Relaxed surfaces of YNiBC (P4/nmm)

Miller indices refer to the conventional cell with roughly a = 3.6 Å, c = 7.5 Å. A slab's termination, or an adsorbate's site, needn't be the most stable one. Unless it was free, the lattice is the bulk crystal's, which may come from another functional.

A (001) slab with O added as an adsorbate (B16C16Ni16OY16), relaxed in r2SCAN with the first 32 atoms held:
65
Lattice="7.149 0 0 0 7.149 0 0 0 27.9885" pbc="T T F"
C 2.681 2.681 6.377
C 6.255 2.681 6.377
C 2.681 6.255 6.377
C 6.255 6.255 6.377
Y 0.894 0.894 6.478
Y 4.468 0.894 6.478
Y 0.894 4.468 6.478
Y 4.468 4.468 6.478
B 2.681 2.681 7.87
B 6.255 2.681 7.87
B 2.681 6.255 7.87
B 6.255 6.255 7.87
Ni 2.681 0.894 8.965
Ni 6.255 0.894 8.965
Ni 0.894 2.681 8.965
Ni 4.468 2.681 8.965
Ni 2.681 4.468 8.965
Ni 6.255 4.468 8.965
Ni 0.894 6.255 8.965
Ni 4.468 6.255 8.965
B 0.894 0.894 10.066
B 4.468 0.894 10.066
B 0.894 4.468 10.066
B 4.468 4.468 10.066
Y 2.681 2.681 11.492
Y 6.255 2.681 11.492
Y 2.681 6.255 11.492
Y 6.255 6.255 11.492
C 0.894 0.894 11.556
C 4.468 0.894 11.556
C 0.894 4.468 11.556
C 4.468 4.468 11.556
C 2.678 2.681 13.936
C 6.255 2.681 13.94
C 2.678 6.255 13.936
C 6.255 6.255 13.94
Y 0.896 0.894 13.998
Y 4.466 0.894 14.002
Y 0.89 4.468 14.005
Y 4.464 4.468 13.994
B 2.663 2.681 15.426
B 6.252 2.682 15.43
B 2.663 6.255 15.426
B 6.252 6.254 15.43
Ni 6.282 0.894 16.54
Ni 0.884 2.675 16.545
Ni 4.458 2.697 16.506
Ni 2.664 4.468 16.526
Ni 6.249 4.468 16.527
Ni 4.458 6.24 16.506
Ni 0.884 6.262 16.545
Ni 2.659 0.894 16.556
B 0.92 0.894 17.646
B 4.462 0.894 17.557
B 0.889 4.468 17.624
B 4.438 4.468 17.619
C 4.54 0.894 19.037
Y 6.209 2.71 18.978
Y 6.209 6.226 18.978
Y 2.684 2.669 19.061
C 0.891 4.468 19.112
C 4.44 4.468 19.119
Y 2.684 6.267 19.061
C 0.802 0.894 19.192
O 1.786 0.894 20.172

A (001) slab with O added as an adsorbate (B16C16Ni16OY16), relaxed in r2SCAN with the first 32 atoms held:
65
Lattice="7.149 0 0 0 7.149 0 0 0 27.9885" pbc="T T F"
C 2.681 2.681 6.377
C 6.255 2.681 6.377
C 2.681 6.255 6.377
C 6.255 6.255 6.377
Y 0.894 0.894 6.478
Y 4.468 0.894 6.478
Y 0.894 4.468 6.478
Y 4.468 4.468 6.478
B 2.681 2.681 7.87
B 6.255 2.681 7.87
B 2.681 6.255 7.87
B 6.255 6.255 7.87
Ni 2.681 0.894 8.965
Ni 6.255 0.894 8.965
Ni 0.894 2.681 8.965
Ni 4.468 2.681 8.965
Ni 2.681 4.468 8.965
Ni 6.255 4.468 8.965
Ni 0.894 6.255 8.965
Ni 4.468 6.255 8.965
B 0.894 0.894 10.066
B 4.468 0.894 10.066
B 0.894 4.468 10.066
B 4.468 4.468 10.066
Y 2.681 2.681 11.492
Y 6.255 2.681 11.492
Y 2.681 6.255 11.492
Y 6.255 6.255 11.492
C 0.894 0.894 11.556
C 4.468 0.894 11.556
C 0.894 4.468 11.556
C 4.468 4.468 11.556
C 2.678 2.678 13.943
C 6.253 2.68 13.932
C 2.68 6.253 13.932
C 6.255 6.255 13.948
Y 0.897 0.897 13.998
Y 4.466 0.892 14.003
Y 0.892 4.466 14.003
Y 4.467 4.467 13.994
B 2.67 2.67 15.435
B 6.251 2.672 15.421
B 6.247 6.247 15.439
B 2.672 6.251 15.421
Ni 2.675 0.88 16.547
Ni 6.262 0.892 16.532
Ni 0.88 2.675 16.547
Ni 4.467 2.677 16.522
Ni 2.677 4.467 16.522
Ni 6.241 4.456 16.523
Ni 4.456 6.241 16.523
Ni 0.892 6.262 16.532
B 0.91 0.91 17.619
B 4.461 0.891 17.604
B 4.449 4.449 17.62
B 0.891 4.461 17.604
Y 6.21 6.21 18.921
Y 2.691 2.691 19.014
C 0.797 0.797 19.132
C 4.483 0.887 19.094
Y 6.251 2.696 19.084
C 4.445 4.445 19.124
C 0.887 4.483 19.094
Y 2.696 6.251 19.084
O 1.359 1.359 20.235

A (001) slab with O added as an adsorbate (B16C16Ni16OY16), relaxed in r2SCAN with the first 32 atoms held:
65
Lattice="7.149 0 0 0 7.149 0 0 0 27.9885" pbc="T T F"
C 2.681 2.681 6.377
C 6.255 2.681 6.377
C 2.681 6.255 6.377
C 6.255 6.255 6.377
Y 0.894 0.894 6.478
Y 4.468 0.894 6.478
Y 0.894 4.468 6.478
Y 4.468 4.468 6.478
B 2.681 2.681 7.87
B 6.255 2.681 7.87
B 2.681 6.255 7.87
B 6.255 6.255 7.87
Ni 2.681 0.894 8.965
Ni 6.255 0.894 8.965
Ni 0.894 2.681 8.965
Ni 4.468 2.681 8.965
Ni 2.681 4.468 8.965
Ni 6.255 4.468 8.965
Ni 0.894 6.255 8.965
Ni 4.468 6.255 8.965
B 0.894 0.894 10.066
B 4.468 0.894 10.066
B 0.894 4.468 10.066
B 4.468 4.468 10.066
Y 2.681 2.681 11.492
Y 6.255 2.681 11.492
Y 2.681 6.255 11.492
Y 6.255 6.255 11.492
C 0.894 0.894 11.556
C 4.468 0.894 11.556
C 0.894 4.468 11.556
C 4.468 4.468 11.556
C 2.682 2.682 13.939
C 6.254 2.682 13.939
C 2.682 6.254 13.939
C 6.254 6.254 13.939
Y 0.894 0.894 14.001
Y 4.468 0.894 14.002
Y 0.894 4.468 14.002
Y 4.468 4.468 13.996
B 2.684 2.684 15.431
B 6.252 2.684 15.431
B 2.684 6.252 15.431
B 6.252 6.252 15.431
Ni 2.703 0.894 16.52
Ni 6.233 0.894 16.52
Ni 0.894 2.703 16.52
Ni 4.468 2.685 16.539
Ni 2.685 4.468 16.539
Ni 6.251 4.468 16.539
Ni 0.894 6.233 16.52
Ni 4.468 6.251 16.539
B 0.894 0.894 17.554
B 4.468 0.894 17.633
B 0.894 4.468 17.633
B 4.468 4.468 17.615
C 0.894 0.894 18.985
Y 2.709 2.709 19.039
Y 6.227 2.709 19.039
Y 2.709 6.227 19.039
Y 6.227 6.227 19.039
C 4.468 0.894 19.137
C 0.894 4.468 19.137
C 4.468 4.468 19.126
O 0.894 0.894 20.294
